Relaxed structures: Fm-3m Ag(111) on C2/c NdNbO4(22-1)

14 cells of Ag(111) on 2 of NdNbO4(22-1), with [2-31] along [102]; the film is strained by +3.2% and +0.0% in the plane and −1.1% along its normal. The learned potential PET-MAD placed the film on the substrate, for up to three pairs of terminations. DFT then relaxed up to 6 Å on each side of the interface, with the rest of the substrate held and the rest of the film rigid, and the same atoms of each slab alone.

The interface (Ag70Nb24Nd24O96), relaxed in r2SCAN+rVV10:
214
Lattice="-0.2422 7.7823 0 -13.4023 0 0 0 0 43.2" pbc="T T F"
O -11.521 7.749 6.778
O -4.819 7.749 6.778
O -13.018 2.543 7.684
O -6.317 2.543 7.684
O -8.593 0.501 7.843
O -1.891 0.501 7.843
O -8.849 3.832 7.98
O -2.148 3.832 7.98
Nb -7.949 2.19 8.398
Nb -1.248 2.19 8.398
Nb -10.875 0.107 8.463
Nb -4.173 0.107 8.463
Nd -11.201 3.94 8.462
Nd -4.5 3.94 8.462
Nd -7.946 6.121 8.517
Nd -1.245 6.121 8.517
O -10.275 6.185 8.879
O -3.574 6.185 8.879
O -10.45 1.916 9.162
O -3.749 1.916 9.162
O -12.84 7.513 9.207
O -6.139 7.513 9.207
O -13.174 4.502 9.774
O -6.473 4.502 9.774
O -7.724 1.916 10.228
O -1.023 1.916 10.228
O -10.648 4.378 10.83
O -3.947 4.378 10.83
O -8.352 6.453 10.801
O -1.651 6.453 10.801
O -10.599 -0.001 11.187
O -3.898 -0.001 11.187
Nd -13.056 0.303 11.513
Nd -6.354 0.303 11.513
Nb -10.064 6.097 11.474
Nb -3.363 6.097 11.474
Nd -9.704 2.23 11.6
Nd -3.003 2.23 11.6
Nb -12.981 4.203 11.611
Nb -6.28 4.203 11.611
O -12.171 2.528 12.047
O -5.47 2.528 12.047
O -7.998 3.943 12.228
O -1.297 3.943 12.228
O -12.377 5.896 12.215
O -5.676 5.896 12.215
O -8.312 0.722 12.952
O -1.611 0.722 12.952
O -9.845 5.878 13.308
O -3.144 5.878 13.308
O -12.45 0.647 13.972
O -5.749 0.647 13.972
O -10.159 2.716 13.952
O -3.458 2.716 13.952
O -12.705 4.1 14.202
O -6.004 4.1 14.202
Nb -11.89 2.395 14.527
Nb -5.189 2.395 14.527
Nd -8.449 4.345 14.623
Nd -1.748 4.345 14.623
Nd -11.778 6.293 14.676
Nd -5.077 6.293 14.676
Nb -8.095 0.461 14.772
Nb -1.394 0.461 14.772
O -7.523 6.538 15.097
O -0.821 6.538 15.097
O -9.826 0.14 15.347
O -3.125 0.14 15.347
O -7.535 2.209 15.327
O -0.834 2.209 15.327
O -10.382 4.761 15.992
O -3.681 4.761 15.992
O -11.673 2.134 16.347
O -4.972 2.134 16.347
O -7.819 4.686 17.012
O -1.118 4.686 17.012
O -12.229 6.755 16.992
O -5.528 6.755 16.992
O -7.831 0.357 17.242
O -1.13 0.357 17.242
Nb -7.259 6.434 17.567
Nb -0.557 6.434 17.567
Nd -10.277 0.602 17.663
Nd -3.576 0.602 17.663
Nd -6.905 2.55 17.715
Nd -0.204 2.55 17.715
Nb -10.165 4.5 17.812
Nb -3.464 4.5 17.812
O -9.35 2.795 18.137
O -2.649 2.795 18.137
O -11.896 4.179 18.387
O -5.195 4.179 18.387
O -9.605 6.248 18.367
O -2.904 6.248 18.367
O -12.21 1.017 19.031
O -5.509 1.017 19.031
O -7.042 6.173 19.387
O -0.341 6.173 19.387
O -9.648 0.969 20.082
O -2.941 0.974 20.08
O -0.643 2.946 20.064
O -7.346 2.952 20.067
O -9.898 4.366 20.294
O -3.195 4.377 20.288
Nb -9.067 2.685 20.692
Nb -2.368 2.692 20.685
Nd -12.349 4.628 20.69
Nd -5.642 4.639 20.69
Nb -11.99 0.769 20.847
Nd -8.996 6.588 20.787
Nd -2.289 6.598 20.772
Nb -5.298 0.771 20.854
O -11.428 6.857 21.171
O -4.732 6.853 21.151
O -4.719 2.504 21.438
O -7.022 0.42 21.477
O -0.298 0.415 21.496
O -11.426 2.484 21.466
O -7.643 4.974 21.988
O -0.958 4.976 21.969
O -8.901 2.373 22.532
O -2.191 2.382 22.525
O -11.618 4.924 22.98
O -4.944 4.944 23.042
O -9.449 7.12 23.14
O -2.744 7.139 23.097
O -5.044 0.68 23.353
O -11.728 0.666 23.48
Nb -11.202 6.671 23.688
Nb -4.491 6.726 23.677
Nd -7.392 0.794 23.782
Nd -0.676 0.793 23.795
Nd -10.868 2.924 23.843
Nd -4.168 2.913 23.815
Nb -7.41 4.702 23.813
Nb -0.779 4.69 23.797
O -13.256 3.062 24.136
O -6.529 3.035 24.16
O -13.493 6.368 24.341
O -6.757 6.401 24.345
O -9.047 4.391 24.539
O -2.431 4.422 24.515
O -10.967 6.325 25.425
O -4.194 6.701 25.444
Ag -4.426 0.854 27.02
Ag -1.565 1.328 27.027
Ag -12.119 1.902 27.037
Ag -9.249 2.452 26.978
Ag -6.384 2.979 26.973
Ag -13.255 6.938 27.013
Ag -7.266 0.268 27.1
Ag -3.523 3.507 27.081
Ag -0.673 4.079 27.119
Ag -11.247 4.598 27.071
Ag -8.399 5.219 27.062
Ag -5.601 5.719 27.091
Ag -2.594 6.283 27.097
Ag -10.293 7.597 27.141
Ag -11.73 0.245 29.379
Ag -8.856 0.833 29.416
Ag -5.99 1.363 29.384
Ag -3.137 1.895 29.39
Ag -0.294 2.46 29.408
Ag -10.835 3.036 29.368
Ag -7.985 3.59 29.354
Ag -5.142 4.14 29.366
Ag -2.29 4.693 29.391
Ag -12.824 5.268 29.362
Ag -9.977 5.821 29.366
Ag -7.132 6.368 29.372
Ag -4.273 6.927 29.353
Ag -1.41 7.47 29.369
Ag -2.749 0.273 31.689
Ag -13.297 0.829 31.689
Ag -10.442 1.385 31.689
Ag -7.588 1.941 31.689
Ag -4.733 2.496 31.689
Ag -1.879 3.052 31.689
Ag -12.426 3.608 31.689
Ag -9.572 4.164 31.689
Ag -6.717 4.72 31.689
Ag -3.862 5.276 31.689
Ag -1.008 5.832 31.689
Ag -11.555 6.388 31.689
Ag -8.701 6.944 31.689
Ag -5.846 7.499 31.689
Ag -7.192 0.299 33.999
Ag -4.337 0.855 33.999
Ag -1.483 1.411 33.999
Ag -12.031 1.967 33.999
Ag -9.176 2.523 33.999
Ag -6.321 3.079 33.999
Ag -3.467 3.635 33.999
Ag -0.612 4.19 33.999
Ag -11.16 4.746 33.999
Ag -8.305 5.302 33.999
Ag -5.45 5.858 33.999
Ag -2.596 6.414 33.999
Ag -13.144 6.97 33.999
Ag -10.289 7.526 33.999
Ag -11.637 0.323 36.322
Ag -8.783 0.879 36.322
Ag -5.928 1.434 36.322
Ag -3.074 1.99 36.322
Ag -0.219 2.546 36.322
Ag -10.767 3.102 36.322
Ag -7.912 3.658 36.322
Ag -5.057 4.214 36.322
Ag -2.203 4.77 36.322
Ag -12.75 5.326 36.322
Ag -9.896 5.881 36.322
Ag -7.041 6.437 36.322
Ag -4.186 6.993 36.322
Ag -1.332 7.549 36.322

The strained slab of Fm-3m Ag(111) alone (Ag70), relaxed in r2SCAN+rVV10:
70
Lattice="-0.2422 7.7823 0 -13.4023 0 0 0 0 22.4" pbc="T T F"
Ag -7.292 0.226 6.564
Ag -4.447 0.781 6.565
Ag -1.59 1.339 6.564
Ag -12.133 1.892 6.568
Ag -9.281 2.449 6.564
Ag -6.423 3.007 6.567
Ag -3.566 3.56 6.563
Ag -0.711 4.118 6.566
Ag -11.258 4.672 6.566
Ag -8.405 5.23 6.567
Ag -5.549 5.782 6.564
Ag -2.695 6.342 6.568
Ag -13.247 6.895 6.564
Ag -10.39 7.451 6.564
Ag -11.735 0.251 8.889
Ag -8.882 0.808 8.889
Ag -6.029 1.365 8.893
Ag -3.175 1.917 8.889
Ag -0.32 2.474 8.889
Ag -10.868 3.031 8.891
Ag -8.012 3.587 8.89
Ag -5.154 4.141 8.89
Ag -2.301 4.697 8.889
Ag -12.85 5.254 8.89
Ag -9.995 5.81 8.89
Ag -7.138 6.368 8.89
Ag -4.285 6.923 8.89
Ag -1.427 7.477 8.892
Ag -2.774 0.278 11.204
Ag -13.322 0.834 11.204
Ag -10.467 1.39 11.204
Ag -7.612 1.946 11.204
Ag -4.758 2.502 11.204
Ag -1.903 3.058 11.204
Ag -12.451 3.614 11.204
Ag -9.596 4.17 11.204
Ag -6.741 4.725 11.204
Ag -3.887 5.281 11.204
Ag -1.032 5.837 11.204
Ag -11.58 6.393 11.204
Ag -8.725 6.949 11.204
Ag -5.871 7.505 11.204
Ag -7.217 0.305 13.513
Ag -4.362 0.861 13.513
Ag -1.507 1.417 13.513
Ag -12.055 1.972 13.513
Ag -9.2 2.528 13.513
Ag -6.346 3.084 13.513
Ag -3.491 3.64 13.513
Ag -0.636 4.196 13.513
Ag -11.184 4.752 13.513
Ag -8.33 5.308 13.513
Ag -5.475 5.864 13.513
Ag -2.62 6.419 13.513
Ag -13.168 6.975 13.513
Ag -10.313 7.531 13.513
Ag -11.662 0.328 15.837
Ag -8.807 0.884 15.837
Ag -5.953 1.44 15.837
Ag -3.098 1.996 15.837
Ag -0.243 2.552 15.837
Ag -10.791 3.108 15.837
Ag -7.936 3.663 15.837
Ag -5.082 4.219 15.837
Ag -2.227 4.775 15.837
Ag -12.775 5.331 15.837
Ag -9.92 5.887 15.837
Ag -7.066 6.443 15.837
Ag -4.211 6.999 15.837
Ag -1.356 7.555 15.837
